Relaxed surfaces of PtIn (P63/mmc)

Miller indices refer to the conventional cell with roughly a = 4.1 Å, c = 5.6 Å. A slab's termination, or an adsorbate's site, needn't be the most stable one. Unless it was free, the lattice is the bulk crystal's, which may come from another functional.

A (10-10) slab (6 In and 6 Pt atoms), relaxed in RPBE:
12
Lattice="4.2024 0 0 0 5.6357 0 0 0 24.0451" pbc="T T F"
In 0 4.227 7.451
Pt 2.101 0.042 8.399
Pt 2.101 2.776 8.399
In 0 1.409 9.614
In 2.101 4.227 10.787
Pt 0 0 12.023
Pt 0 2.818 12.023
In 2.101 1.409 13.258
In 0 4.227 14.431
Pt 2.101 2.86 15.646
Pt 2.101 5.594 15.646
In 0 1.409 16.594

A (10-10) slab with H added as an adsorbate (1 H, 12 In and 12 Pt atoms), relaxed in RPBE with the first 14 atoms held:
25
Lattice="4.2024 5.6357 0 -4.2024 5.6357 0 0 0 24.0451" pbc="T T F"
In 0 4.227 6.201
In 0 9.862 6.201
Pt -2.101 5.678 7.149
Pt 2.101 5.678 7.149
Pt -2.101 8.412 7.149
Pt 2.101 8.412 7.149
In 0 1.409 8.364
In 0 7.045 8.364
In -2.101 4.227 9.537
In 2.101 4.227 9.537
Pt 0 0 10.773
Pt 0 2.818 10.773
Pt 0 5.636 10.773
Pt 0 8.454 10.773
In -2.101 7.028 11.996
In 2.101 7.06 11.997
In 0.003 4.228 13.183
In -0.006 9.864 13.183
Pt 2.1 2.843 14.352
Pt 2.1 5.611 14.356
Pt -2.103 2.824 14.475
Pt -2.103 5.63 14.479
In -0.001 1.411 15.403
In -0.002 7.046 15.402
H -2.103 4.226 15.525

A (10-10) slab with S added as an adsorbate (12 In, 12 Pt and 1 S atoms), relaxed in RPBE with the first 14 atoms held:
25
Lattice="4.2024 5.6357 0 -4.2024 5.6357 0 0 0 24.0451" pbc="T T F"
In 0 4.227 6.201
In 0 9.862 6.201
Pt -2.101 5.678 7.149
Pt 2.101 5.678 7.149
Pt -2.101 8.412 7.149
Pt 2.101 8.412 7.149
In 0 1.409 8.364
In 0 7.045 8.364
In -2.101 4.227 9.537
In 2.101 4.227 9.537
Pt 0 0 10.773
Pt 0 2.818 10.773
Pt 0 5.636 10.773
Pt 0 8.454 10.773
In -2.101 6.982 12.034
In 2.101 7.107 12.034
In -0.017 4.227 13.172
In 0.027 9.863 13.173
Pt 2.105 2.87 14.353
Pt 2.105 5.584 14.355
Pt -2.097 2.826 14.562
Pt -2.098 5.628 14.561
In 0.004 1.41 15.359
In 0.004 7.045 15.358
S -2.069 4.227 16.446

A (10-10) slab with S added as an adsorbate (12 In, 12 Pt and 1 S atoms), relaxed in RPBE with the first 14 atoms held:
25
Lattice="4.2024 5.6357 0 -4.2024 5.6357 0 0 0 24.0451" pbc="T T F"
In 0 4.227 6.201
In 0 9.862 6.201
Pt -2.101 5.678 7.149
Pt 2.101 5.678 7.149
Pt -2.101 8.412 7.149
Pt 2.101 8.412 7.149
In 0 1.409 8.364
In 0 7.045 8.364
In -2.101 4.227 9.537
In 2.101 4.227 9.537
Pt 0 0 10.773
Pt 0 2.818 10.773
Pt 0 5.636 10.773
Pt 0 8.454 10.773
In 2.101 7.045 11.909
In -2.101 7.045 12.151
In 0 4.227 13.162
In 0 9.862 13.162
Pt -2.101 2.868 14.279
Pt 2.101 5.585 14.279
Pt 2.101 2.935 14.628
Pt -2.101 5.519 14.628
In -0.158 1.409 15.371
In 0.158 7.045 15.371
S -2.101 7.045 16.613
